Relaxed surfaces of Mg3RuO6 (R-3)

Miller indices refer to the conventional cell with roughly a = 8.7 Å, c = 10.2 Å. A slab's termination, or an adsorbate's site, needn't be the most stable one. Unless it was free, the lattice is the bulk crystal's, which may come from another functional.

A (01-12) slab (18 Mg, 36 O and 6 Ru atoms, net moment 12 μB), relaxed in r2SCAN with the first 26 atoms held:
60
Lattice="5.9795 0 0 0 8.556 0 0 0 26.9895" pbc="T T F"
O 3.15 2.687 10.794
O 0.241 7.05 10.9
Mg 0.041 5.066 11.192
Mg 1.139 2.108 11.385
O 2.22 5.219 11.429
O 5.343 0.893 11.498
O 5.907 3.385 12.367
O 3.051 7.615 12.436
Mg 4.131 2.17 12.48
Mg 5.23 7.768 12.674
O 5.03 5.784 12.965
O 2.12 1.591 13.071
Mg 3.004 5.598 13.249
O 3.753 3.665 13.837
Ru 2.564 0 14.02
Ru 5.554 4.278 14.02
O 0.773 7.906 13.99
O 4.355 0.65 14.051
O 1.376 4.891 14.204
Mg 2.124 2.958 14.792
O 3.009 6.965 14.969
O 0.099 2.772 15.075
Mg 5.879 0.788 15.367
O 2.078 0.941 15.604
Mg 0.997 6.386 15.561
O 5.201 5.171 15.674
O 5.346 5.052 7.386
Mg 0.932 6.015 7.621
O 0.042 7.6 8.246
O 3.09 3.236 8.338
Mg 4.324 6.356 8.501
Mg 5.246 3.533 8.559
O 2.399 5.922 8.771
O 5.186 1.582 8.878
Mg 3.209 1.367 9.276
O 3.863 8.005 9.594
Ru 5.709 0.045 9.782
O 0.871 3.722 9.802
Ru 2.692 4.251 9.831
O 1.532 0.646 9.984
O 4.454 4.917 9.958
Mg 2.266 7.258 10.616
O 5.66 7.648 16.525
O 2.884 3.331 16.664
Mg 3.885 6.368 16.667
Mg 5.099 3.469 16.797
O 4.886 1.519 17.194
O 1.996 5.902 17.246
Mg 2.873 1.24 17.407
O 0.686 3.709 18.096
Ru 5.495 8.508 18.148
O 4.222 4.906 18.226
O 3.644 8.003 18.215
O 1.236 0.57 18.363
Ru 2.472 4.082 18.356
Mg 1.986 7.166 18.81
Mg 5.902 5.226 19.138
O 3.035 2.685 19.189
O 0.017 7.128 19.335
O 1.93 5.249 19.684

A (01-12) slab (18 Mg, 36 O and 6 Ru atoms, net moment 12 μB), relaxed in r2SCAN with the first 29 atoms held:
60
Lattice="5.9795 0 0 0 8.556 0 0 0 26.9895" pbc="T T F"
O 5.346 5.052 6.136
Mg 0.932 6.015 6.371
O 0.042 7.6 6.996
O 3.09 3.236 7.088
Mg 5.246 3.533 7.309
Mg 4.324 6.356 7.251
O 2.399 5.922 7.521
O 5.186 1.582 7.628
Mg 3.209 1.367 8.026
O 3.863 8.005 8.344
Ru 5.709 0.045 8.532
O 0.871 3.722 8.552
Ru 2.692 4.251 8.581
O 1.532 0.646 8.734
O 4.454 4.917 8.708
Mg 2.266 7.258 9.366
O 3.15 2.687 9.544
O 0.241 7.05 9.65
Mg 0.041 5.066 9.942
Mg 1.139 2.108 10.135
O 5.343 0.893 10.248
O 2.22 5.219 10.179
O 5.907 3.385 11.117
Mg 4.131 2.17 11.23
O 3.051 7.615 11.186
Mg 5.23 7.768 11.424
O 5.03 5.784 11.715
O 2.12 1.591 11.821
Mg 3.004 5.598 11.999
O 3.769 3.661 12.629
Ru 2.566 0.004 12.773
O 4.35 0.671 12.802
Ru 5.576 4.286 12.753
O 0.736 7.906 12.851
O 1.399 4.882 12.96
Mg 2.136 2.96 13.575
O 3.029 6.946 13.678
O 0.12 2.788 13.844
Mg 5.88 0.832 14.067
Mg 1.036 6.363 14.327
O 2.063 0.964 14.429
O 5.288 5.195 14.453
Mg 3.878 6.229 15.296
O 2.901 3.467 15.432
O 5.516 7.656 15.37
Mg 5.155 3.498 15.552
O 4.845 1.546 15.892
O 2.047 6.117 16.058
Mg 2.817 1.444 16.211
Ru 5.411 0.008 16.911
O 0.694 3.82 16.871
O 4.233 5.025 17.007
Ru 2.488 4.218 17.145
O 1.086 0.678 17.183
O 3.655 8.423 17.441
Mg 1.991 7.281 17.675
Mg 5.904 5.295 17.936
O 3.038 2.794 17.957
O 5.975 7.197 18.096
O 1.923 5.363 18.491

A (01-12) slab (18 Mg, 36 O and 6 Ru atoms, net moment 12 μB), relaxed in r2SCAN with the first 31 atoms held:
60
Lattice="5.9795 0 0 0 8.556 0 0 0 26.9895" pbc="T T F"
O 1.93 5.249 6.055
O 0.017 7.128 6.404
O 3.035 2.685 6.55
Mg 5.902 5.226 6.602
Mg 1.986 7.166 6.93
O 1.236 0.57 7.377
Ru 2.472 4.082 7.384
O 4.222 4.906 7.514
O 3.644 8.003 7.524
O 0.686 3.709 7.644
Ru 5.495 8.508 7.592
Mg 2.873 1.24 8.332
O 4.886 1.519 8.546
O 1.996 5.902 8.494
Mg 5.099 3.469 8.942
O 2.884 3.331 9.076
Mg 3.885 6.368 9.073
O 5.66 7.648 9.214
O 2.078 0.941 10.135
O 5.201 5.171 10.066
Mg 0.997 6.386 10.179
Mg 5.879 0.788 10.373
O 0.099 2.772 10.664
O 3.009 6.965 10.77
Mg 2.124 2.958 10.948
O 1.376 4.891 11.536
Ru 2.564 0 11.719
O 4.355 0.65 11.689
Ru 5.554 4.278 11.719
O 0.773 7.906 11.75
O 3.753 3.665 11.903
Mg 2.996 5.603 12.524
O 2.088 1.581 12.625
O 5.032 5.795 12.785
Mg 5.237 7.784 13.116
Mg 4.168 2.155 13.231
O 3.064 7.637 13.326
O 5.909 3.371 13.368
O 5.365 0.881 14.303
Mg 1.115 2.072 14.324
O 2.167 5.289 14.347
Mg 0.055 5.098 14.485
O 3.075 2.664 14.816
O 0.221 7.096 14.932
Mg 2.277 7.263 15.155
O 4.444 4.896 15.723
O 1.543 0.641 15.787
O 0.87 3.714 15.92
Ru 2.678 4.228 15.871
Ru 5.729 0.051 16.041
O 3.874 8.008 16.197
Mg 3.232 1.378 16.393
O 5.204 1.608 16.868
O 2.407 5.886 16.976
Mg 5.242 3.555 17.151
Mg 4.324 6.332 17.224
O 3.112 3.199 17.34
O 0.061 7.62 17.566
Mg 0.949 6.005 18.136
O 5.354 5.054 18.33

A (01-12) slab with H added as an adsorbate (1 H, 36 Mg, 72 O and 12 Ru atoms, net moment 25 μB), relaxed in r2SCAN with the first 58 atoms held:
121
Lattice="5.9795 8.556 0 -5.9795 8.556 0 0 0 26.9895" pbc="T T F"
O -0.633 5.052 6.136
O -0.633 13.608 6.136
Mg 0.932 6.015 6.371
Mg 0.932 14.571 6.371
O 0.042 7.6 6.996
O 0.042 16.156 6.996
O -2.889 11.792 7.088
O 3.09 11.792 7.088
Mg -0.733 3.533 7.309
Mg -1.656 6.356 7.251
Mg 4.324 6.356 7.251
Mg -0.733 12.089 7.309
O -3.581 5.922 7.521
O 2.399 5.922 7.521
O -0.793 1.582 7.628
O -0.793 10.138 7.628
Mg -2.77 9.923 8.026
Mg 3.209 9.923 8.026
O -2.116 8.005 8.344
O 3.863 8.005 8.344
Ru -0.271 8.601 8.532
Ru 5.709 8.601 8.532
O 0.871 3.722 8.552
Ru 2.692 4.251 8.581
O 0.871 12.278 8.552
Ru 2.692 12.807 8.581
O -1.525 4.917 8.708
O -4.447 9.202 8.734
O 1.532 9.202 8.734
O -1.525 13.473 8.708
Mg -3.714 7.258 9.366
Mg 2.266 7.258 9.366
O -2.829 11.243 9.544
O 3.15 11.243 9.544
O 0.241 7.05 9.65
O 0.241 15.606 9.65
Mg 0.041 5.066 9.942
Mg 0.041 13.622 9.942
Mg 1.139 2.108 10.135
Mg 1.139 10.664 10.135
O 2.22 5.219 10.179
O -0.637 9.449 10.248
O 5.343 9.449 10.248
O 2.22 13.775 10.179
O -0.072 3.385 11.117
O -0.072 11.941 11.117
O -2.929 7.615 11.186
O 3.051 7.615 11.186
Mg -1.848 10.726 11.23
Mg 4.131 10.726 11.23
Mg -0.75 7.768 11.424
Mg 5.23 7.768 11.424
O -0.95 5.784 11.715
O -0.95 14.34 11.715
O -3.86 10.147 11.821
O 2.12 10.147 11.821
Mg -2.975 5.598 11.999
Mg 3.004 5.598 11.999
O -2.229 3.66 12.627
O -2.204 12.22 12.626
Ru -0.427 4.278 12.767
O -5.193 7.864 12.766
O 0.727 7.913 12.838
Ru -3.361 8.554 12.76
Ru 2.555 8.572 12.771
O -1.598 9.247 12.777
O 4.364 9.216 12.796
Ru -0.406 12.867 12.766
O 1.39 4.847 12.967
O 1.399 13.456 12.989
Mg -3.858 11.525 13.553
O -2.917 6.952 13.667
O 2.979 6.954 13.694
Mg 2.16 11.539 13.66
Mg 0.056 0.813 13.84
O 0.126 11.378 13.855
O 0.07 2.76 13.957
Mg -0.083 9.409 14.068
Mg 1.011 6.356 14.292
Mg 1.025 14.969 14.312
O -3.856 9.509 14.368
O 2.062 9.514 14.426
O -0.752 13.845 14.438
O -0.72 5.2 14.452
O -0.384 16.438 15.248
Mg -2.098 6.268 15.305
Mg 3.869 6.519 15.39
O -0.437 7.666 15.379
O -3.024 11.924 15.375
O 2.984 11.875 15.509
Mg -0.881 12.107 15.512
Mg -0.907 3.534 15.6
O -1.061 10.106 15.878
O -3.944 6.196 16.041
O 1.957 6.007 16.057
Mg -3.085 10.008 16.194
Mg 2.759 9.968 16.283
O -1.133 1.747 16.72
O 0.646 12.55 16.753
O 0.667 3.872 16.851
O 3.565 8.113 16.855
Ru -0.524 8.581 16.922
Ru 5.469 8.643 16.875
Ru 2.455 4.258 16.955
O -1.818 5.082 17.024
O -4.699 9.135 16.993
O -1.799 13.696 16.98
Ru 2.401 12.871 17.154
O 1.091 9.267 17.318
O -2.222 8.493 17.542
Mg 1.987 7.26 17.631
Mg -3.927 7.342 17.675
O -2.961 11.457 17.919
Mg -0.11 14.014 17.877
Mg -0.142 5.282 17.969
O 0.022 7.165 18.059
O 2.796 11.483 18.107
O -0.118 15.992 18.18
O 1.788 14.07 18.536
O 1.854 5.4 18.679
H 2.272 5.008 19.449

A (01-12) slab with H added as an adsorbate (1 H, 36 Mg, 72 O and 12 Ru atoms, net moment 25 μB), relaxed in r2SCAN with the first 62 atoms held:
121
Lattice="5.9795 8.556 0 -5.9795 8.556 0 0 0 26.9895" pbc="T T F"
O 1.93 5.249 6.055
O 1.93 13.805 6.055
O 0.017 7.128 6.404
O 0.017 15.684 6.404
Mg -0.077 5.226 6.602
O -2.945 11.241 6.55
O 3.035 11.241 6.55
Mg -0.077 13.782 6.602
Mg -3.994 7.166 6.93
Mg 1.986 7.166 6.93
Ru 2.472 4.082 7.384
O -4.744 9.126 7.377
O 1.236 9.126 7.377
Ru 2.472 12.638 7.384
O -1.758 4.906 7.514
O -2.336 8.003 7.524
O 3.644 8.003 7.524
O -1.758 13.462 7.514
O 0.686 3.709 7.644
Ru -0.485 8.508 7.592
Ru 5.495 8.508 7.592
O 0.686 12.265 7.644
Mg -3.107 9.796 8.332
Mg 2.873 9.796 8.332
O -3.984 5.902 8.494
O 1.996 5.902 8.494
O -1.093 10.075 8.546
O 4.886 10.075 8.546
Mg -0.88 3.469 8.942
Mg -0.88 12.025 8.942
Mg -2.095 6.368 9.073
Mg 3.885 6.368 9.073
O -3.095 11.887 9.076
O 2.884 11.887 9.076
O -0.319 7.648 9.214
O -0.319 16.204 9.214
O -0.779 5.171 10.066
O -3.902 9.497 10.135
O 2.078 9.497 10.135
O -0.779 13.727 10.066
Mg 0.997 6.386 10.179
Mg 0.997 14.942 10.179
Mg -0.101 0.788 10.373
Mg -0.101 9.344 10.373
O 0.099 2.772 10.664
O 0.099 11.328 10.664
O -2.971 6.965 10.77
O 3.009 6.965 10.77
Mg -3.855 11.514 10.948
Mg 2.124 11.514 10.948
O 1.376 4.891 11.536
O 1.376 13.447 11.536
Ru -0.425 4.278 11.719
O -5.206 7.906 11.75
O 0.773 7.906 11.75
Ru -3.415 8.556 11.719
Ru 2.564 8.556 11.719
O -1.624 9.206 11.689
O 4.355 9.206 11.689
Ru -0.425 12.834 11.719
O -2.227 3.665 11.903
O -2.227 12.221 11.903
Mg -2.985 5.607 12.505
Mg 2.995 5.604 12.528
O -3.889 10.135 12.648
O 2.11 10.162 12.601
O -0.948 5.794 12.782
O -0.959 14.358 12.775
Mg -0.761 7.783 13.1
Mg 5.24 7.798 13.115
Mg 4.118 10.737 13.246
O -2.919 7.615 13.328
O 3.057 7.652 13.324
Mg -1.839 10.737 13.252
O -0.086 3.372 13.371
O -0.082 11.965 13.435
Mg 1.104 10.58 14.218
Mg 1.095 2.081 14.34
O -0.624 9.451 14.255
O 5.318 9.475 14.336
O 2.147 13.839 14.343
O 2.15 5.313 14.355
Mg 0.071 5.109 14.469
Mg -0.011 13.696 14.531
O 2.969 11.306 14.826
O 0.2 7.107 14.922
O -2.931 11.247 14.851
O 0.223 15.691 14.877
Mg 2.234 7.298 15.121
Mg -3.717 7.334 15.153
O -1.489 4.935 15.735
O 1.524 9.24 15.732
O -4.481 9.212 15.841
O -1.563 13.508 15.823
O 0.81 3.688 15.936
Ru 2.604 4.243 15.894
Ru 2.738 12.913 15.876
Ru -0.267 8.644 15.998
Ru 5.68 8.615 16.046
O -2.103 8.082 16.155
O 3.805 8.06 16.159
O 0.826 12.752 16.284
Mg -2.788 9.969 16.448
Mg 3.194 9.995 16.381
O -0.78 10.204 16.837
O -3.446 6.034 16.947
O -0.813 1.576 16.974
O 2.329 5.901 17.01
Mg -0.872 12.096 17.091
Mg -0.74 3.552 17.218
Mg 4.188 6.415 17.18
Mg -1.594 6.427 17.251
O 3.087 11.81 17.325
O -2.885 11.765 17.394
O -0.065 15.97 17.476
O 0.045 7.68 17.571
Mg 0.859 14.271 17.669
Mg 0.901 6.075 18.179
O -0.641 5.083 18.367
O -0.751 13.54 18.515
H -1.027 13.365 19.413

A (01-12) slab with H added as an adsorbate (1 H, 36 Mg, 72 O and 12 Ru atoms, net moment 25 μB), relaxed in r2SCAN with the first 58 atoms held:
121
Lattice="5.9795 8.556 0 -5.9795 8.556 0 0 0 26.9895" pbc="T T F"
O -0.633 5.052 6.136
O -0.633 13.608 6.136
Mg 0.932 6.015 6.371
Mg 0.932 14.571 6.371
O 0.042 7.6 6.996
O 0.042 16.156 6.996
O -2.889 11.792 7.088
O 3.09 11.792 7.088
Mg -0.733 3.533 7.309
Mg -1.656 6.356 7.251
Mg 4.324 6.356 7.251
Mg -0.733 12.089 7.309
O -3.581 5.922 7.521
O 2.399 5.922 7.521
O -0.793 1.582 7.628
O -0.793 10.138 7.628
Mg -2.77 9.923 8.026
Mg 3.209 9.923 8.026
O -2.116 8.005 8.344
O 3.863 8.005 8.344
Ru -0.271 8.601 8.532
Ru 5.709 8.601 8.532
O 0.871 3.722 8.552
Ru 2.692 4.251 8.581
O 0.871 12.278 8.552
Ru 2.692 12.807 8.581
O -1.525 4.917 8.708
O -4.447 9.202 8.734
O 1.532 9.202 8.734
O -1.525 13.473 8.708
Mg -3.714 7.258 9.366
Mg 2.266 7.258 9.366
O -2.829 11.243 9.544
O 3.15 11.243 9.544
O 0.241 7.05 9.65
O 0.241 15.606 9.65
Mg 0.041 5.066 9.942
Mg 0.041 13.622 9.942
Mg 1.139 2.108 10.135
Mg 1.139 10.664 10.135
O 2.22 5.219 10.179
O -0.637 9.449 10.248
O 5.343 9.449 10.248
O 2.22 13.775 10.179
O -0.072 3.385 11.117
O -0.072 11.941 11.117
O -2.929 7.615 11.186
O 3.051 7.615 11.186
Mg -1.848 10.726 11.23
Mg 4.131 10.726 11.23
Mg -0.75 7.768 11.424
Mg 5.23 7.768 11.424
O -0.95 5.784 11.715
O -0.95 14.34 11.715
O -3.86 10.147 11.821
O 2.12 10.147 11.821
Mg -2.975 5.598 11.999
Mg 3.004 5.598 11.999
O -2.229 3.653 12.633
O -2.208 12.226 12.618
Ru -0.427 4.269 12.77
O -5.191 7.864 12.763
O 0.725 7.924 12.835
Ru -3.359 8.562 12.765
Ru 2.559 8.575 12.767
O 4.365 9.221 12.794
O -1.598 9.254 12.774
Ru -0.411 12.864 12.77
O 1.384 4.854 12.962
O 1.404 13.448 12.987
Mg -3.84 11.546 13.599
O -2.91 6.959 13.664
O 2.988 6.966 13.679
Mg 2.15 11.546 13.667
Mg 0.057 0.807 13.843
O 0.076 2.754 13.95
O 0.109 11.388 13.864
Mg -0.097 9.419 14.081
Mg 0.975 6.377 14.25
Mg 1.029 14.964 14.304
O -3.847 9.498 14.372
O 2.056 9.533 14.419
O -0.752 13.849 14.408
O -0.734 5.185 14.451
O -0.401 16.423 15.231
Mg -2.096 6.266 15.314
Mg 3.876 6.506 15.378
O -0.464 7.673 15.357
O -3.04 11.96 15.399
O 2.976 11.888 15.542
Mg -0.869 3.518 15.626
Mg -0.937 12.14 15.562
O -1.056 10.11 15.89
O 1.93 6.043 15.971
O -3.942 6.177 16.025
Mg -3.115 10.082 16.248
Mg 2.729 9.916 16.268
O -1.191 1.713 16.703
O 3.544 8.07 16.845
O 0.68 12.523 16.771
O 0.622 3.804 16.895
Ru -0.547 8.569 16.915
Ru 5.439 8.618 16.862
O -1.752 13.673 16.933
Ru 2.392 4.432 16.953
O -4.737 9.122 16.957
O -1.826 5.079 17.058
Ru 2.426 12.838 17.193
O 1.084 9.23 17.323
O -2.246 8.481 17.528
Mg -3.945 7.341 17.634
Mg 1.959 7.228 17.658
O -2.962 11.328 17.906
Mg -0.136 13.985 17.901
Mg -0.101 5.229 18.029
O -0.031 7.139 18.04
O 2.825 11.483 18.166
O -0.12 15.975 18.165
O 1.902 5.38 18.523
O 1.794 14.066 18.51
H -3.475 11.191 18.708

A (01-12) slab (36 Mg, 72 O and 12 Ru atoms, net moment 24 μB), relaxed in r2SCAN with the first 62 atoms held:
120
Lattice="5.9795 8.556 0 -5.9795 8.556 0 0 0 26.9895" pbc="T T F"
O 1.93 5.249 6.055
O 1.93 13.805 6.055
O 0.017 7.128 6.404
O 0.017 15.684 6.404
Mg -0.077 5.226 6.602
O -2.945 11.241 6.55
O 3.035 11.241 6.55
Mg -0.077 13.782 6.602
Mg -3.994 7.166 6.93
Mg 1.986 7.166 6.93
Ru 2.472 4.082 7.384
O -4.744 9.126 7.377
O 1.236 9.126 7.377
Ru 2.472 12.638 7.384
O -1.758 4.906 7.514
O -2.336 8.003 7.524
O 3.644 8.003 7.524
O -1.758 13.462 7.514
O 0.686 3.709 7.644
Ru -0.485 8.508 7.592
Ru 5.495 8.508 7.592
O 0.686 12.265 7.644
Mg -3.107 9.796 8.332
Mg 2.873 9.796 8.332
O -3.984 5.902 8.494
O 1.996 5.902 8.494
O -1.093 10.075 8.546
O 4.886 10.075 8.546
Mg -0.88 3.469 8.942
Mg -0.88 12.025 8.942
Mg -2.095 6.368 9.073
Mg 3.885 6.368 9.073
O -3.095 11.887 9.076
O 2.884 11.887 9.076
O -0.319 7.648 9.214
O -0.319 16.204 9.214
O -0.779 5.171 10.066
O -3.902 9.497 10.135
O 2.078 9.497 10.135
O -0.779 13.727 10.066
Mg 0.997 6.386 10.179
Mg 0.997 14.942 10.179
Mg -0.101 0.788 10.373
Mg -0.101 9.344 10.373
O 0.099 2.772 10.664
O 0.099 11.328 10.664
O -2.971 6.965 10.77
O 3.009 6.965 10.77
Mg -3.855 11.514 10.948
Mg 2.124 11.514 10.948
O 1.376 4.891 11.536
O 1.376 13.447 11.536
Ru -0.425 4.278 11.719
O -5.206 7.906 11.75
O 0.773 7.906 11.75
Ru -3.415 8.556 11.719
Ru 2.564 8.556 11.719
O -1.624 9.206 11.689
O 4.355 9.206 11.689
Ru -0.425 12.834 11.719
O -2.227 3.665 11.903
O -2.227 12.221 11.903
Mg -2.985 5.606 12.514
Mg 2.994 5.608 12.52
O -3.895 10.135 12.634
O 2.106 10.159 12.603
O -0.947 5.798 12.781
O -0.958 14.355 12.777
Mg -0.755 7.786 13.106
Mg 5.24 7.795 13.119
Mg -1.823 10.73 13.241
Mg 4.124 10.731 13.247
O -2.916 7.628 13.329
O 3.055 7.652 13.334
O -0.09 3.369 13.368
O -0.071 11.959 13.421
Mg 1.112 10.584 14.236
Mg 1.098 2.079 14.327
O 2.138 5.302 14.331
O -0.613 9.449 14.263
O 5.32 9.454 14.331
O 2.151 13.85 14.341
Mg 0.065 5.117 14.466
Mg 0.022 13.692 14.519
O -2.921 11.242 14.821
O 2.985 11.291 14.827
O 0.21 7.119 14.932
O 0.216 15.693 14.873
Mg -3.717 7.318 15.158
Mg 2.262 7.283 15.162
O -1.51 4.937 15.714
O 1.538 9.236 15.748
O -1.596 13.491 15.747
O -4.46 9.222 15.802
O 0.834 3.71 15.892
Ru 2.636 4.248 15.866
Ru 2.714 12.889 15.885
Ru -0.256 8.648 16.014
Ru 5.704 8.62 16.062
O 3.838 8.045 16.235
O -2.095 8.071 16.166
O 0.839 12.681 16.224
Mg -2.771 9.966 16.404
Mg 3.21 9.986 16.389
O -0.779 10.225 16.818
O -0.784 1.61 16.91
O 2.337 5.915 16.953
O -3.469 6.002 16.96
Mg -0.726 3.578 17.174
Mg -1.601 6.414 17.244
Mg -0.861 12.128 17.216
Mg 4.23 6.371 17.277
O -2.933 11.772 17.348
O 3.108 11.802 17.33
O 0.068 16.049 17.446
O 0.064 7.685 17.567
Mg 0.868 14.256 17.799
Mg 0.946 6.074 18.182
O -0.609 5.092 18.33
O -0.796 13.631 18.401

A (01-12) slab with O2H added as an adsorbate (1 H, 36 Mg, 74 O and 12 Ru atoms, net moment 23 μB), relaxed in r2SCAN with the first 62 atoms held:
123
Lattice="5.9795 8.556 0 -5.9795 8.556 0 0 0 26.9895" pbc="T T F"
O 1.93 5.249 6.055
O 1.93 13.805 6.055
O 0.017 7.128 6.404
O 0.017 15.684 6.404
Mg -0.077 5.226 6.602
O -2.945 11.241 6.55
O 3.035 11.241 6.55
Mg -0.077 13.782 6.602
Mg -3.994 7.166 6.93
Mg 1.986 7.166 6.93
Ru 2.472 4.082 7.384
O -4.744 9.126 7.377
O 1.236 9.126 7.377
Ru 2.472 12.638 7.384
O -1.758 4.906 7.514
O -2.336 8.003 7.524
O 3.644 8.003 7.524
O -1.758 13.462 7.514
O 0.686 3.709 7.644
Ru -0.485 8.508 7.592
Ru 5.495 8.508 7.592
O 0.686 12.265 7.644
Mg -3.107 9.796 8.332
Mg 2.873 9.796 8.332
O -3.984 5.902 8.494
O 1.996 5.902 8.494
O -1.093 10.075 8.546
O 4.886 10.075 8.546
Mg -0.88 3.469 8.942
Mg -0.88 12.025 8.942
Mg -2.095 6.368 9.073
Mg 3.885 6.368 9.073
O -3.095 11.887 9.076
O 2.884 11.887 9.076
O -0.319 7.648 9.214
O -0.319 16.204 9.214
O -0.779 5.171 10.066
O -3.902 9.497 10.135
O 2.078 9.497 10.135
O -0.779 13.727 10.066
Mg 0.997 6.386 10.179
Mg 0.997 14.942 10.179
Mg -0.101 0.788 10.373
Mg -0.101 9.344 10.373
O 0.099 2.772 10.664
O 0.099 11.328 10.664
O -2.971 6.965 10.77
O 3.009 6.965 10.77
Mg -3.855 11.514 10.948
Mg 2.124 11.514 10.948
O 1.376 4.891 11.536
O 1.376 13.447 11.536
Ru -0.425 4.278 11.719
O -5.206 7.906 11.75
O 0.773 7.906 11.75
Ru -3.415 8.556 11.719
Ru 2.564 8.556 11.719
O -1.624 9.206 11.689
O 4.355 9.206 11.689
Ru -0.425 12.834 11.719
O -2.227 3.665 11.903
O -2.227 12.221 11.903
Mg -2.986 5.608 12.507
Mg 3.001 5.607 12.508
O 2.109 10.164 12.599
O -3.892 10.13 12.65
O -0.946 5.794 12.78
O -0.959 14.36 12.777
Mg -0.759 7.786 13.099
Mg 5.243 7.799 13.115
Mg 4.119 10.732 13.247
O -2.916 7.612 13.328
O 3.055 7.658 13.328
Mg -1.833 10.737 13.254
O -0.086 3.364 13.362
O -0.083 11.974 13.438
O -0.615 9.451 14.249
Mg 1.107 10.589 14.22
O 2.156 5.298 14.315
O 5.315 9.46 14.344
O 2.145 13.839 14.345
Mg 1.101 2.085 14.352
Mg 0.08 5.113 14.46
Mg -0.031 13.706 14.551
O -2.905 11.257 14.848
O 2.976 11.307 14.826
O 0.201 7.124 14.905
O 0.232 15.709 14.866
Mg 2.244 7.277 15.141
Mg -3.71 7.344 15.157
O -1.479 4.938 15.717
O 1.533 9.246 15.729
O 0.821 3.654 15.884
Ru 2.601 4.273 15.88
O -4.481 9.21 15.853
Ru 2.748 12.919 15.874
O -1.582 13.567 15.87
Ru -0.255 8.649 16
Ru 5.674 8.605 16.064
O -2.093 8.089 16.163
O 3.808 8.059 16.192
O 0.826 12.751 16.269
Mg -2.788 9.984 16.438
Mg 3.195 10.001 16.39
O -0.777 10.222 16.795
O -0.798 1.59 16.94
O 2.229 5.905 16.907
O -3.43 6.032 16.948
Mg -0.882 12.115 17.1
Mg -0.69 3.577 17.203
Mg -1.554 6.419 17.233
O 3.097 11.823 17.32
Mg 4.088 6.452 17.367
O -2.9 11.791 17.379
O -0.054 15.961 17.446
O 0.082 7.697 17.533
Mg 0.862 14.255 17.659
O -0.571 5.117 18.326
Mg 0.996 6.145 18.343
O -0.708 13.505 18.532
O 3.456 7.085 19.354
H -0.985 13.419 19.443
O 2.292 6.783 19.816

A (01-12) slab with O2H added as an adsorbate (1 H, 36 Mg, 74 O and 12 Ru atoms, net moment 23 μB), relaxed in r2SCAN with the first 62 atoms held:
123
Lattice="5.9795 8.556 0 -5.9795 8.556 0 0 0 26.9895" pbc="T T F"
O 1.93 5.249 6.055
O 1.93 13.805 6.055
O 0.017 7.128 6.404
O 0.017 15.684 6.404
Mg -0.077 5.226 6.602
O -2.945 11.241 6.55
O 3.035 11.241 6.55
Mg -0.077 13.782 6.602
Mg -3.994 7.166 6.93
Mg 1.986 7.166 6.93
Ru 2.472 4.082 7.384
O -4.744 9.126 7.377
O 1.236 9.126 7.377
Ru 2.472 12.638 7.384
O -1.758 4.906 7.514
O -2.336 8.003 7.524
O 3.644 8.003 7.524
O -1.758 13.462 7.514
O 0.686 3.709 7.644
Ru -0.485 8.508 7.592
Ru 5.495 8.508 7.592
O 0.686 12.265 7.644
Mg -3.107 9.796 8.332
Mg 2.873 9.796 8.332
O -3.984 5.902 8.494
O 1.996 5.902 8.494
O -1.093 10.075 8.546
O 4.886 10.075 8.546
Mg -0.88 3.469 8.942
Mg -0.88 12.025 8.942
Mg -2.095 6.368 9.073
Mg 3.885 6.368 9.073
O -3.095 11.887 9.076
O 2.884 11.887 9.076
O -0.319 7.648 9.214
O -0.319 16.204 9.214
O -0.779 5.171 10.066
O -3.902 9.497 10.135
O 2.078 9.497 10.135
O -0.779 13.727 10.066
Mg 0.997 6.386 10.179
Mg 0.997 14.942 10.179
Mg -0.101 0.788 10.373
Mg -0.101 9.344 10.373
O 0.099 2.772 10.664
O 0.099 11.328 10.664
O -2.971 6.965 10.77
O 3.009 6.965 10.77
Mg -3.855 11.514 10.948
Mg 2.124 11.514 10.948
O 1.376 4.891 11.536
O 1.376 13.447 11.536
Ru -0.425 4.278 11.719
O -5.206 7.906 11.75
O 0.773 7.906 11.75
Ru -3.415 8.556 11.719
Ru 2.564 8.556 11.719
O -1.624 9.206 11.689
O 4.355 9.206 11.689
Ru -0.425 12.834 11.719
O -2.227 3.665 11.903
O -2.227 12.221 11.903
Mg -2.988 5.607 12.514
Mg 3.007 5.61 12.494
O -3.897 10.129 12.647
O 2.112 10.164 12.602
O -0.948 5.794 12.782
O -0.953 14.36 12.777
Mg -0.758 7.786 13.1
Mg 5.243 7.801 13.119
Mg -1.828 10.734 13.248
O -2.916 7.617 13.33
O 3.059 7.653 13.328
Mg 4.114 10.733 13.251
O -0.09 3.363 13.359
O -0.081 11.974 13.439
Mg 1.109 10.591 14.22
O 2.153 5.278 14.282
O -0.613 9.451 14.25
O 5.307 9.459 14.35
Mg 1.094 2.076 14.35
O 2.152 13.85 14.361
Mg 0.073 5.112 14.46
Mg -0.023 13.704 14.552
O -2.905 11.241 14.839
O 2.973 11.318 14.832
O 0.202 7.124 14.908
O 0.23 15.707 14.88
Mg 2.245 7.279 15.131
Mg -3.705 7.343 15.163
O -1.475 4.942 15.733
O 1.535 9.251 15.726
Ru 2.598 4.264 15.847
O 0.819 3.642 15.868
O -4.481 9.204 15.858
Ru 2.75 12.923 15.893
O -1.582 13.558 15.855
Ru -0.252 8.652 16
Ru 5.672 8.602 16.073
O -2.087 8.085 16.171
O 3.802 8.06 16.209
O 0.829 12.759 16.285
Mg -2.789 9.984 16.442
Mg 3.2 10.006 16.387
O 2.211 5.913 16.83
O -0.779 10.225 16.798
O -0.792 1.593 16.945
O -3.422 6.03 16.978
Mg -0.888 12.12 17.102
Mg -0.674 3.582 17.209
Mg -1.539 6.419 17.251
Mg 4.077 6.43 17.349
O 3.107 11.82 17.332
O -2.908 11.803 17.366
O 0.096 7.708 17.545
O -0.073 15.964 17.468
Mg 0.857 14.265 17.67
O -0.525 5.124 18.335
Mg 1.036 6.158 18.311
O -0.739 13.53 18.525
O 2.847 6.703 19.262
H -1.032 13.47 19.435
O 3.258 6.341 20.419
